Relaxed point defects in Cs3BP2 (C2/c)

Each is one defect in a periodic cell, named by the atoms that it adds and removes. Nearby atoms may have rearranged, and its site needn't be the most stable one. Unless it was free, the lattice is the bulk crystal's, which may come from another functional.

P in place of one Cs atom (B8Cs23P17, charge -3, atomic moments summing to 0.4 μB), loosely relaxed in r2SCAN:
48
Lattice="-6.5083 0 -9.3195 9.868 -9.7282 -0.0108 -9.868 -9.7282 0.0108" pbc="T T T"
Cs -8.667 -14.152 -9.222
Cs -13.532 -9.206 -9.218
Cs -3.835 -8.994 -9.155
Cs -8.405 -4.338 -9.151
P -5.767 -11.934 -7.986
P -10.643 -7.016 -7.93
P -0.837 -7.142 -7.823
Cs -3.337 -4.078 -7.815
P -6.013 -1.656 -7.79
Cs -7.015 -7.756 -7.32
B -2.286 -16.714 -7.029
Cs -2.322 -13.034 -7.015
B -7.23 -11.909 -6.988
Cs 2.606 -8.023 -6.926
B 2.421 -11.751 -6.843
B -2.309 -7.119 -6.844
P -3.786 -16.684 -6.098
P -8.668 -11.954 -5.97
P 0.976 -12.18 -5.934
P -3.743 -7.113 -5.815
Cs -5.871 -14.097 -4.862
Cs -10.782 -9.358 -4.766
Cs -0.967 -9.321 -4.775
Cs -5.915 -4.272 -4.759
Cs -5.421 -10.153 -4.54
Cs -0.444 -5.355 -4.498
Cs -0.604 -15.198 -4.426
Cs 4.672 -10.024 -4.431
P 2.147 -7.922 -3.511
P -2.537 -12.489 -3.345
P -7.453 -7.436 -3.33
P -2.598 -2.741 -3.262
B -3.991 -12.348 -2.364
Cs 0.926 -11.216 -2.342
B -8.91 -7.575 -2.336
Cs -3.924 -6.413 -2.263
B -4.056 -2.715 -2.27
B 1.005 -7.27 -2.171
Cs -8.955 -12.005 -2.123
Cs 4.583 -6.15 -1.745
P -0.706 -7.864 -1.537
P -5.456 -12.176 -1.398
P -0.499 -17.349 -1.35
P 4.328 -12.37 -1.323
P 1.182 -5.788 -0.968
Cs 2.19 -15.056 -0.205
Cs 7.119 -10.144 -0.136
Cs -2.715 -10.218 -0.012

P in place of one B atom (B7Cs24P17, charge +2), loosely relaxed in r2SCAN:
48
Lattice="-6.5083 0 -9.3195 9.868 -9.7282 -0.0108 -9.868 -9.7282 0.0108" pbc="T T T"
Cs -3.572 -9.141 -9.246
Cs -8.57 -4.358 -9.165
Cs -13.508 -9.269 -9.038
P -5.676 -11.891 -8.022
P -10.762 -6.969 -7.907
P -0.919 -6.923 -7.939
P -5.84 -2.135 -7.913
B -2.39 -16.641 -6.978
Cs -2.221 -13.128 -7.021
P -7.339 -11.77 -7.024
B 2.526 -11.816 -6.996
Cs 2.523 -8.152 -6.997
Cs -7.346 -7.863 -6.983
B -2.425 -6.912 -7.011
Cs -2.573 -3.398 -6.98
P 1.031 -11.818 -6.056
P -3.917 -6.933 -6.062
P -3.891 -16.62 -6.042
P -8.932 -11.761 -5.911
Cs -1.181 -9.255 -4.914
Cs -6.119 -4.35 -4.795
Cs -6.02 -14.184 -4.657
Cs -11.167 -9.16 -4.708
Cs 4.525 -10.227 -4.54
Cs -0.379 -15.097 -4.42
Cs -5.225 -10.094 -4.36
Cs -0.535 -5.46 -4.435
P -2.615 -12.521 -3.286
P -7.561 -7.736 -3.258
P 2.327 -7.657 -3.309
P -2.616 -2.769 -3.275
Cs 0.91 -11.251 -2.503
B 0.839 -7.694 -2.355
Cs -4.112 -16.347 -2.323
B -4.1 -12.532 -2.323
B -9.049 -7.712 -2.3
Cs -4.088 -6.352 -2.329
B -4.109 -2.756 -2.321
Cs -9.131 -11.254 -2.124
P -0.671 -17.375 -1.364
P -5.592 -12.474 -1.373
P 4.26 -12.458 -1.386
P -0.65 -7.691 -1.399
Cs 2.217 -15.2 -0.258
Cs -2.986 -10.075 -0.319
Cs 2.05 -5.351 -0.265
Cs 6.982 -10.223 -0.134
Cs -2.116 -14.201 0

P in place of one B atom (B7Cs24P17, charge +1, atomic moments summing to 0.4 μB), relaxed in r2SCAN:
48
Lattice="-6.5083 0 -9.3195 9.868 -9.7282 -0.0108 -9.868 -9.7282 0.0108" pbc="T T T"
Cs -8.619 -14.194 -9.294
Cs -3.641 -9.22 -9.164
Cs -8.561 -4.345 -9.159
Cs -13.541 -9.242 -9.056
P -10.775 -6.932 -7.911
P -0.927 -6.945 -7.943
P -5.822 -2.136 -7.905
P -5.566 -12.055 -7.819
P -7.46 -11.562 -7.299
B -2.398 -16.656 -6.97
Cs -2.196 -13.119 -7.018
B 2.542 -11.802 -6.988
Cs 2.514 -8.178 -6.981
Cs -7.372 -7.899 -6.983
B -2.427 -6.923 -7.005
Cs -2.465 -3.359 -6.986
P -3.921 -6.936 -6.057
P -3.891 -16.686 -6.026
P 1.054 -11.789 -6.036
P -8.768 -11.859 -5.782
Cs -1.183 -9.248 -4.87
Cs -6.045 -14.114 -4.811
Cs -11.076 -9.224 -4.768
Cs -6.115 -4.343 -4.811
Cs -5.337 -10.19 -4.459
Cs 4.527 -10.229 -4.51
Cs -0.462 -5.428 -4.454
Cs -0.408 -15.111 -4.426
P -2.621 -12.519 -3.299
P 2.321 -7.678 -3.288
P -2.597 -2.783 -3.271
P -7.543 -7.704 -3.235
Cs -4.165 -16.231 -2.355
Cs 0.843 -11.267 -2.368
B -4.108 -12.54 -2.34
B -9.041 -7.692 -2.292
B 0.83 -7.684 -2.34
Cs -4.095 -6.353 -2.345
B -4.092 -2.779 -2.323
Cs -9.095 -11.272 -2.147
P -0.674 -17.366 -1.371
P -5.601 -12.502 -1.391
P 4.276 -12.473 -1.395
P -0.667 -7.65 -1.397
Cs -3.098 -10.005 -0.392
Cs 2.178 -15.156 -0.212
Cs 6.983 -10.205 -0.164
Cs 2.082 -5.368 -0.229

Cs in place of one P atom (B8Cs25P15, charge +2), relaxed in r2SCAN:
48
Lattice="-6.5083 0 -9.3195 9.868 -9.7282 -0.0108 -9.868 -9.7282 0.0108" pbc="T T T"
Cs -13.336 -9.288 -9.262
Cs -8.517 -14.108 -9.036
Cs -3.632 -9.252 -8.954
Cs -8.729 -4.28 -8.95
P -5.821 -2.184 -8.08
P -5.808 -11.757 -7.861
Cs 2.879 -8.322 -7.86
P -0.739 -7.026 -7.777
P -11.061 -6.806 -7.8
Cs -2.412 -12.961 -7.033
B 2.653 -11.645 -7.036
Cs -2.219 -3.431 -7.038
B -2.69 -16.645 -6.87
B -7.323 -11.735 -6.949
Cs -7.389 -8.149 -6.89
B -2.286 -6.927 -6.917
P -4.199 -16.815 -5.952
P -8.82 -11.788 -6.016
P 1.265 -11.393 -5.962
P -3.812 -6.877 -6.02
Cs 5.241 -10.632 -4.991
Cs -5.981 -13.893 -4.879
Cs -10.927 -9.136 -4.913
Cs -6.153 -4.428 -4.857
Cs -1.389 -9.338 -4.778
Cs -0.31 -14.951 -4.523
Cs -5.337 -10.154 -4.407
Cs 2.593 -8.326 -4.3
Cs -0.489 -5.379 -4.349
P -2.609 -12.537 -3.257
P -7.472 -7.596 -3.245
P -2.552 -2.979 -3.105
Cs -9.065 -11.273 -2.368
B -9.044 -7.59 -2.448
Cs -3.976 -15.984 -2.264
B -4.093 -12.536 -2.297
B -4.125 -2.817 -2.317
Cs 0.729 -11.44 -2.17
Cs -4.216 -6.303 -2.25
B 0.582 -7.831 -1.876
P -0.79 -17.229 -1.749
P 4.167 -12.302 -1.556
P -5.597 -12.538 -1.368
P -0.944 -7.429 -1.177
Cs 6.849 -10.192 -0.322
Cs 2.085 -15.05 -0.221
Cs -2.865 -10.264 -0.116
Cs 2.047 -5.309 -0.051

Cs in place of one P atom (B8Cs25P15, charge -2, atomic moments summing to 0.4 μB), loosely relaxed in r2SCAN:
48
Lattice="-6.5083 0 -9.3195 9.868 -9.7282 -0.0108 -9.868 -9.7282 0.0108" pbc="T T T"
Cs -4.291 -5.131 -9.301
Cs -13.323 -9.277 -9.174
Cs -8.553 -4.169 -9.188
Cs -4.075 -9.048 -9.061
Cs -8.559 -14.094 -8.795
P -5.695 -11.929 -7.962
P -1.063 -6.918 -7.978
P -5.631 -2.101 -7.946
P -10.86 -6.862 -7.814
Cs 2.663 -8.416 -7.482
Cs -2.313 -13.116 -7.117
B 2.71 -11.805 -7.067
B -7.18 -11.6 -7.061
B -2.513 -6.935 -6.981
B -2.503 -16.669 -6.898
Cs -7.512 -7.984 -6.869
Cs -2.047 -3.269 -6.948
P 1.224 -11.765 -6.108
P -8.662 -11.41 -6.126
P -4.019 -16.779 -6
P -3.96 -6.979 -5.956
Cs -1.364 -9.559 -5.209
Cs -5.944 -13.863 -4.915
Cs -11.023 -9.192 -4.767
Cs -6.033 -4.42 -4.845
Cs 4.76 -10.379 -4.647
Cs -0.345 -15.062 -4.497
Cs -5.301 -10.121 -4.495
Cs -0.871 -5.704 -4.283
Cs 2.302 -7.647 -3.665
P -2.572 -12.553 -3.415
P -2.53 -2.708 -3.325
P -7.49 -7.664 -3.196
Cs -8.908 -11.443 -2.394
B -4.023 -2.92 -2.402
Cs -3.901 -15.816 -2.288
B -3.969 -12.42 -2.34
Cs 0.885 -11.661 -2.347
B -9.026 -7.664 -2.328
B -0.408 -8.455 -2.162
Cs -4.079 -6.507 -2.16
P -0.716 -17.272 -1.519
P 4.358 -12.774 -1.474
P -5.387 -12.304 -1.297
P -0.516 -7.126 -0.984
Cs 6.587 -10.023 -0.464
Cs -2.524 -10.146 -0.346
Cs 2.057 -15.169 -0.137

Cs in place of one P atom (B8Cs25P15, charge +1, atomic moments summing to 0.1 μB), loosely relaxed in r2SCAN:
48
Lattice="-6.5083 0 -9.3195 9.868 -9.7282 -0.0108 -9.868 -9.7282 0.0108" pbc="T T T"
Cs -13.35 -9.248 -9.237
Cs -8.588 -14.047 -9.032
Cs -3.721 -9.269 -9.042
Cs -8.722 -4.144 -9.005
P -5.73 -2.126 -7.982
P -5.786 -11.829 -7.885
P -10.858 -6.887 -7.849
Cs 2.845 -8.308 -7.671
P -0.748 -6.987 -7.74
Cs -2.376 -13.033 -7.035
B -7.297 -11.768 -6.965
B 2.685 -11.646 -7.013
Cs -7.361 -8.13 -6.969
Cs -2.29 -3.262 -7.013
B -2.509 -16.649 -6.946
B -2.312 -6.922 -6.909
P -4.029 -16.705 -6.039
P -8.795 -11.771 -6.025
P 1.243 -11.445 -5.997
P -3.85 -6.889 -6.033
Cs -1.531 -9.518 -4.9
Cs -10.954 -9.197 -4.866
Cs -6.081 -4.348 -4.87
Cs -5.92 -13.928 -4.849
Cs 4.99 -10.359 -4.736
Cs -0.364 -15.065 -4.551
Cs -5.362 -10.156 -4.454
Cs -0.592 -5.306 -4.412
Cs 1.947 -8.216 -4.09
P -2.624 -12.575 -3.333
P -7.441 -7.574 -3.281
P -2.553 -2.783 -3.219
B -8.972 -7.598 -2.407
Cs -3.858 -15.992 -2.321
B -4.068 -12.494 -2.319
Cs 0.781 -11.861 -2.27
Cs -9.014 -11.289 -2.32
B -4.076 -2.816 -2.324
Cs -4.144 -6.318 -2.233
B -0.128 -8.556 -1.805
P -0.671 -17.274 -1.604
P 4.273 -12.499 -1.44
P -5.531 -12.409 -1.332
P -0.654 -7.009 -1.209
Cs 6.79 -10.023 -0.39
Cs 2.121 -15.102 -0.167
Cs -2.707 -10.181 -0.246
Cs 2.259 -5.318 -0.08

Cs in place of one P atom (B8Cs25P15, charge -1, atomic moments summing to 0.2 μB), relaxed in r2SCAN:
48
Lattice="-6.5083 0 -9.3195 9.868 -9.7282 -0.0108 -9.868 -9.7282 0.0108" pbc="T T T"
Cs -13.319 -9.284 -9.18
Cs -8.624 -4.161 -9.141
Cs -4.063 -9.055 -9.028
Cs -8.587 -14.072 -8.896
P -5.737 -11.909 -7.984
P -5.64 -2.106 -7.956
P -0.988 -6.902 -7.92
P -10.892 -6.847 -7.796
Cs 2.636 -8.414 -7.497
Cs -2.3 -13.07 -7.125
B 2.711 -11.782 -7.067
B -7.215 -11.648 -7.05
B -2.467 -6.915 -6.958
Cs -2.099 -3.25 -6.961
B -2.541 -16.661 -6.898
Cs -7.501 -8.032 -6.85
P 1.224 -11.706 -6.11
P -8.688 -11.491 -6.097
P -4.063 -16.794 -6.008
P -3.934 -6.964 -5.97
Cs -1.382 -9.567 -5.181
Cs -5.801 -13.825 -4.963
Cs -6.055 -4.431 -4.858
Cs -11.011 -9.198 -4.769
Cs 4.763 -10.424 -4.617
Cs -0.325 -15.06 -4.494
Cs -5.313 -10.125 -4.485
Cs -0.865 -5.598 -4.246
Cs 2.212 -7.78 -3.738
P -2.542 -12.564 -3.377
P -2.538 -2.68 -3.309
P -7.489 -7.664 -3.183
Cs 0.91 -11.671 -2.374
Cs -8.923 -11.441 -2.376
B -4.035 -2.912 -2.401
Cs -3.89 -15.878 -2.303
B -3.956 -12.44 -2.326
B -9.021 -7.657 -2.309
B -0.365 -8.405 -2.16
Cs -4.058 -6.505 -2.182
P -0.708 -17.278 -1.489
P 4.34 -12.777 -1.485
P -5.393 -12.327 -1.312
P -0.487 -7.072 -0.984
Cs 6.578 -10.02 -0.462
Cs -2.482 -10.168 -0.358
Cs 2.052 -15.146 -0.141
Cs 2.233 -5.151 -0.041

Cs in place of one P atom (B8Cs25P15, charge -3, atomic moments summing to 0.2 μB), loosely relaxed in r2SCAN:
48
Lattice="-6.5083 0 -9.3195 9.868 -9.7282 -0.0108 -9.868 -9.7282 0.0108" pbc="T T T"
Cs -4.313 -5.147 -9.32
Cs -13.341 -9.261 -9.167
Cs -8.56 -4.159 -9.202
Cs -4.114 -9.012 -9.029
Cs -8.568 -14.074 -8.829
P -1.074 -6.909 -8.001
P -5.708 -11.917 -7.947
P -5.612 -2.096 -7.927
P -10.853 -6.863 -7.82
Cs 2.601 -8.428 -7.485
Cs -2.32 -13.12 -7.114
B 2.724 -11.819 -7.057
B -7.197 -11.624 -7.042
B -2.508 -6.919 -6.979
Cs -2.078 -3.276 -6.952
B -2.504 -16.662 -6.913
Cs -7.497 -8.008 -6.87
P 1.229 -11.787 -6.108
P -8.68 -11.445 -6.106
P -4.019 -16.767 -6.008
P -3.945 -6.969 -5.941
Cs -1.339 -9.557 -5.215
Cs -5.944 -13.845 -4.91
Cs -11.003 -9.166 -4.764
Cs -6.038 -4.42 -4.826
Cs 4.761 -10.412 -4.617
Cs -0.345 -15.08 -4.498
Cs -5.311 -10.147 -4.506
Cs -0.842 -5.663 -4.298
Cs 2.275 -7.636 -3.648
P -2.566 -12.541 -3.417
P -2.53 -2.693 -3.338
P -7.492 -7.666 -3.197
Cs -8.927 -11.403 -2.377
B -4.025 -2.935 -2.422
Cs -3.845 -15.817 -2.28
B -3.962 -12.41 -2.34
Cs 0.897 -11.663 -2.338
B -9.022 -7.654 -2.315
B -0.404 -8.48 -2.172
Cs -4.04 -6.51 -2.18
P -0.701 -17.276 -1.481
P 4.361 -12.795 -1.485
P -5.383 -12.286 -1.302
P -0.517 -7.107 -1.033
Cs 6.589 -10.049 -0.49
Cs -2.526 -10.17 -0.339
Cs 2.07 -15.181 -0.135
